Relaxed structures: Pnma GeSe(100) on C2/c CaAl4O7(100)

6 cells of GeSe(100) on 2 of CaAl4O7(100), with [001] along [010]; the film is strained by −3.1% and −4.2% in the plane and +1.4% along its normal. The learned potential PET-MAD placed the film on the substrate, for up to three pairs of terminations. DFT then relaxed up to 6 Å on each side of the interface, with the rest of the substrate held and the rest of the film rigid, and the same atoms of each slab alone.

The interface (48 Al, 12 Ca, 60 Ge, 84 O and 60 Se atoms), relaxed in r2SCAN+rVV10:
264
Lattice="0 8.8619 0 -10.882 0 0 0 0 60.48" pbc="T T F"
O -7.688 8.642 7.627
O -2.247 8.642 7.627
Ca -6.824 6.538 8.041
Ca -1.383 6.538 8.041
O -7.879 4.479 8.447
O -2.438 4.479 8.447
O -5.906 2.255 8.512
O -0.465 2.255 8.512
Al -6.664 0.773 8.698
Al -1.223 0.773 8.698
O -10.765 5.064 8.678
O -5.324 5.064 8.678
Al -8.996 8.493 8.888
Al -3.555 8.493 8.888
Al -6.433 3.763 9.099
Al -0.992 3.763 9.099
Al -9.177 5.212 9.304
Al -3.736 5.212 9.304
O -8.653 6.866 9.315
O -3.212 6.866 9.315
O -10.791 8.486 9.346
O -5.35 8.486 9.346
O -8.099 0.875 9.784
O -2.658 0.875 9.784
O -6.632 3.864 10.939
O -1.191 3.864 10.939
O -9.355 4.707 10.991
O -3.914 4.707 10.991
Al -10.776 8.076 11.234
Al -5.335 8.076 11.234
Al -8.05 0.796 11.52
Al -2.609 0.796 11.52
O -5.991 6.548 11.737
O -0.55 6.548 11.737
Al -5.476 4.893 11.845
Al -0.035 4.893 11.845
Al -8.144 3.845 11.918
Al -2.703 3.845 11.918
O -9.196 8.389 11.921
O -3.755 8.389 11.921
O -6.418 0.391 11.954
O -0.977 0.391 11.954
O -8.62 2.237 12.237
O -3.179 2.237 12.237
Ca -10.479 1.705 13.372
Ca -5.038 1.705 13.372
O -10.479 4.14 13.372
O -5.038 4.14 13.372
O -7.759 4.722 13.372
O -2.318 4.722 13.372
Ca -7.759 7.157 13.372
Ca -2.318 7.157 13.372
O -9.06 0.466 14.783
O -3.619 0.466 14.783
O -6.766 2.263 14.832
O -1.325 2.263 14.832
Al -7.277 3.909 14.849
Al -1.836 3.909 14.849
Al -9.998 4.953 14.849
Al -4.557 4.953 14.849
O -9.487 6.599 14.832
O -4.046 6.599 14.832
O -6.34 8.396 14.783
O -0.899 8.396 14.783
Al -7.446 0.766 15.378
Al -2.005 0.766 15.378
Al -10.167 8.095 15.378
Al -4.726 8.095 15.378
O -8.846 3.926 15.741
O -3.405 3.926 15.741
O -6.125 4.936 15.741
O -0.684 4.936 15.741
O -7.553 0.505 17.146
O -2.112 0.505 17.146
O -10.274 8.357 17.146
O -4.833 8.357 17.146
Al -8.953 3.664 17.509
Al -3.512 3.664 17.509
Al -6.232 5.197 17.509
Al -0.791 5.197 17.509
Al -9.122 0.522 18.037
Al -3.681 0.522 18.037
Al -6.401 8.34 18.037
Al -0.96 8.34 18.037
O -9.633 2.168 18.055
O -4.192 2.168 18.055
O -7.339 3.965 18.103
O -1.898 3.965 18.103
O -10.06 4.897 18.103
O -4.619 4.897 18.103
O -6.912 6.694 18.055
O -1.471 6.694 18.055
O -5.92 0.291 19.515
O -0.479 0.291 19.515
Ca -5.92 2.726 19.515
Ca -0.479 2.726 19.515
Ca -8.64 6.136 19.515
Ca -3.199 6.136 19.515
O -8.64 8.571 19.515
O -3.199 8.571 19.515
O -7.739 2.173 20.71
O -9.967 4.023 20.802
O -7.221 4.899 20.846
O -2.249 2.197 20.88
O -4.511 4.037 20.906
Al -2.767 0.536 21.009
Al -8.23 0.555 20.984
O -10.408 6.739 20.974
O -4.961 6.723 21.014
Al -5.472 8.387 21.034
Al -0.039 8.395 21.051
Al -8.342 3.636 21.336
O -1.808 4.974 21.465
Al -2.998 3.568 21.575
Al -5.66 5.226 21.561
Al -0.017 5.231 21.608
O -4.301 0.545 21.918
O -9.761 0.556 21.93
O -7.022 8.54 21.901
O -1.6 8.452 21.945
O -8.428 3.755 23.055
O -3.072 3.812 23.344
O -5.842 4.819 23.313
O -0.106 4.924 23.4
Al -1.875 5.084 23.397
Al -7.182 8.185 23.647
O -7.883 6.606 23.739
Al -1.741 8.164 23.748
Al -9.926 0.743 23.771
Al -4.508 0.702 23.755
Al -7.517 4.966 23.981
O -2.37 6.543 24.058
O -5.209 2.196 24.155
O -10.564 2.258 24.239
Al -9.814 3.758 24.189
Al -4.655 3.78 24.21
O -5.549 8.219 24.189
O -0.092 8.268 24.236
O -8.409 0.242 24.438
O -2.999 0.228 24.453
O -8.766 4.685 25.298
Ca -4.129 7.046 25.448
Ca -9.417 7.072 25.361
O -4.471 4.756 25.625
Ge -4.833 4.324 27.416
Se -6.706 6.166 27.572
Ge -1.262 0.044 27.732
Ge -8.476 4.294 27.655
Ge -1.285 4.3 27.749
Ge -8.516 0.034 27.77
Ge -4.868 0.058 27.794
Se -6.697 1.687 27.913
Se -10.307 1.767 27.933
Se -3.082 1.764 27.951
Se -10.338 6.002 27.959
Se -3.037 6.061 28.042
Ge -6.671 6.479 30.15
Se -1.25 3.894 30.239
Se -8.475 8.287 30.208
Se -4.905 8.316 30.221
Se -1.237 8.376 30.219
Se -8.484 3.988 30.344
Ge -10.26 2.218 30.485
Ge -3.126 2.216 30.535
Se -4.876 3.956 30.464
Ge -10.319 6.631 30.506
Ge -3.063 6.64 30.545
Ge -6.67 2.285 30.586
Ge -8.504 1.147 33.298
Ge -4.876 1.147 33.298
Ge -1.249 1.147 33.298
Ge -8.504 5.578 33.298
Ge -4.876 5.578 33.298
Ge -1.249 5.578 33.298
Se -10.318 3.853 33.559
Se -6.69 3.853 33.559
Se -3.063 3.853 33.559
Se -10.318 8.284 33.559
Se -6.69 8.284 33.559
Se -3.063 8.284 33.559
Se -8.504 1.637 35.835
Se -4.877 1.637 35.835
Se -1.25 1.637 35.835
Se -8.504 6.068 35.835
Se -4.877 6.068 35.835
Se -1.25 6.068 35.835
Ge -10.318 3.362 36.095
Ge -6.69 3.362 36.095
Ge -3.063 3.362 36.095
Ge -10.318 7.793 36.095
Ge -6.69 7.793 36.095
Ge -3.063 7.793 36.095
Ge -8.501 4.318 38.828
Ge -4.874 4.318 38.828
Ge -1.247 4.318 38.828
Ge -8.501 8.749 38.828
Ge -4.874 8.749 38.828
Ge -1.247 8.749 38.828
Se -10.315 1.611 39.089
Se -6.688 1.611 39.089
Se -3.06 1.611 39.089
Se -10.315 6.042 39.089
Se -6.688 6.042 39.089
Se -3.06 6.042 39.089
Se -8.5 3.827 41.364
Se -4.873 3.827 41.364
Se -1.246 3.827 41.364
Se -8.5 8.258 41.364
Se -4.873 8.258 41.364
Se -1.246 8.258 41.364
Ge -10.314 2.103 41.625
Ge -6.686 2.103 41.625
Ge -3.059 2.103 41.625
Ge -10.314 6.534 41.625
Ge -6.686 6.534 41.625
Ge -3.059 6.534 41.625
Ge -8.504 1.147 44.355
Ge -4.876 1.147 44.355
Ge -1.249 1.147 44.355
Ge -8.504 5.578 44.355
Ge -4.876 5.578 44.355
Ge -1.249 5.578 44.355
Se -10.318 3.853 44.615
Se -6.69 3.853 44.615
Se -3.063 3.853 44.615
Se -10.318 8.284 44.615
Se -6.69 8.284 44.615
Se -3.063 8.284 44.615
Se -8.504 1.637 46.892
Se -4.877 1.637 46.892
Se -1.25 1.637 46.892
Se -8.504 6.068 46.892
Se -4.877 6.068 46.892
Se -1.25 6.068 46.892
Ge -10.318 3.362 47.152
Ge -6.69 3.362 47.152
Ge -3.063 3.362 47.152
Ge -10.318 7.793 47.152
Ge -6.69 7.793 47.152
Ge -3.063 7.793 47.152
Ge -8.511 4.345 50.044
Ge -4.884 4.345 50.044
Ge -1.256 4.345 50.044
Ge -8.511 8.776 50.044
Ge -4.884 8.776 50.044
Ge -1.256 8.776 50.044
Se -10.325 1.648 50.244
Se -6.697 1.648 50.244
Se -3.07 1.648 50.244
Se -10.325 6.079 50.244
Se -6.697 6.079 50.244
Se -3.07 6.079 50.244
Se -8.511 3.854 52.558
Se -4.884 3.854 52.558
Se -1.257 3.854 52.558
Se -8.511 8.285 52.558
Se -4.884 8.285 52.558
Se -1.257 8.285 52.558
Ge -10.327 2.119 52.76
Ge -6.7 2.119 52.76
Ge -3.072 2.119 52.76
Ge -10.327 6.55 52.76
Ge -6.7 6.55 52.76
Ge -3.072 6.55 52.76

The strained slab of Pnma GeSe(100) alone (60 Ge and 60 Se atoms), relaxed in r2SCAN+rVV10:
120
Lattice="0 8.8619 0 -10.882 0 0 0 0 38.4" pbc="T T F"
Ge -8.465 4.216 6.717
Ge -4.84 4.216 6.717
Ge -1.211 4.217 6.718
Ge -8.466 8.647 6.716
Ge -4.84 8.647 6.717
Ge -1.211 8.648 6.718
Se -10.279 1.521 6.903
Se -6.653 1.52 6.903
Se -3.026 1.52 6.904
Se -10.279 5.951 6.904
Se -6.653 5.952 6.903
Se -3.026 5.951 6.904
Se -8.466 3.744 9.214
Se -4.84 3.744 9.214
Se -1.212 3.744 9.216
Se -8.467 8.175 9.213
Se -4.839 8.175 9.214
Se -1.212 8.174 9.214
Ge -10.28 2.008 9.418
Ge -6.653 2.008 9.417
Ge -3.026 2.008 9.418
Ge -10.281 6.438 9.418
Ge -6.653 6.439 9.417
Ge -3.026 6.438 9.419
Ge -8.488 1.035 12.273
Ge -4.861 1.035 12.273
Ge -1.233 1.035 12.273
Ge -8.488 5.466 12.273
Ge -4.861 5.466 12.273
Ge -1.233 5.466 12.273
Se -10.302 3.742 12.534
Se -6.675 3.742 12.534
Se -3.048 3.742 12.534
Se -10.302 8.173 12.534
Se -6.675 8.173 12.534
Se -3.048 8.173 12.534
Se -8.489 1.526 14.81
Se -4.861 1.526 14.81
Se -1.234 1.526 14.81
Se -8.489 5.957 14.81
Se -4.861 5.957 14.81
Se -1.234 5.957 14.81
Ge -10.302 3.251 15.07
Ge -6.675 3.251 15.07
Ge -3.047 3.251 15.07
Ge -10.302 7.681 15.07
Ge -6.675 7.681 15.07
Ge -3.047 7.681 15.07
Ge -8.486 4.206 17.803
Ge -4.858 4.206 17.803
Ge -1.231 4.206 17.803
Ge -8.486 8.637 17.803
Ge -4.858 8.637 17.803
Ge -1.231 8.637 17.803
Se -10.299 1.499 18.064
Se -6.672 1.499 18.064
Se -3.045 1.499 18.064
Se -10.299 5.93 18.064
Se -6.672 5.93 18.064
Se -3.045 5.93 18.064
Se -8.485 3.716 20.339
Se -4.857 3.716 20.339
Se -1.23 3.716 20.339
Se -8.485 8.147 20.339
Se -4.857 8.147 20.339
Se -1.23 8.147 20.339
Ge -10.298 1.992 20.6
Ge -6.671 1.992 20.6
Ge -3.043 1.992 20.6
Ge -10.298 6.423 20.6
Ge -6.671 6.423 20.6
Ge -3.043 6.423 20.6
Ge -8.488 1.035 23.33
Ge -4.861 1.035 23.33
Ge -1.233 1.035 23.33
Ge -8.488 5.466 23.33
Ge -4.861 5.466 23.33
Ge -1.233 5.466 23.33
Se -10.302 3.742 23.59
Se -6.675 3.742 23.59
Se -3.048 3.742 23.59
Se -10.302 8.173 23.59
Se -6.675 8.173 23.59
Se -3.048 8.173 23.59
Se -8.489 1.526 25.866
Se -4.861 1.526 25.866
Se -1.234 1.526 25.866
Se -8.489 5.957 25.866
Se -4.861 5.957 25.866
Se -1.234 5.957 25.866
Ge -10.302 3.251 26.127
Ge -6.675 3.251 26.127
Ge -3.047 3.251 26.127
Ge -10.302 7.681 26.127
Ge -6.675 7.681 26.127
Ge -3.047 7.681 26.127
Ge -8.496 4.234 29.019
Ge -4.868 4.234 29.019
Ge -1.241 4.234 29.019
Ge -8.496 8.664 29.019
Ge -4.868 8.664 29.019
Ge -1.241 8.664 29.019
Se -10.309 1.536 29.219
Se -6.682 1.536 29.219
Se -3.054 1.536 29.219
Se -10.309 5.967 29.219
Se -6.682 5.967 29.219
Se -3.054 5.967 29.219
Se -8.496 3.743 31.533
Se -4.869 3.743 31.533
Se -1.241 3.743 31.533
Se -8.496 8.174 31.533
Se -4.869 8.174 31.533
Se -1.241 8.174 31.533
Ge -10.311 2.007 31.735
Ge -6.684 2.007 31.735
Ge -3.057 2.007 31.735
Ge -10.311 6.439 31.735
Ge -6.684 6.439 31.735
Ge -3.057 6.439 31.735
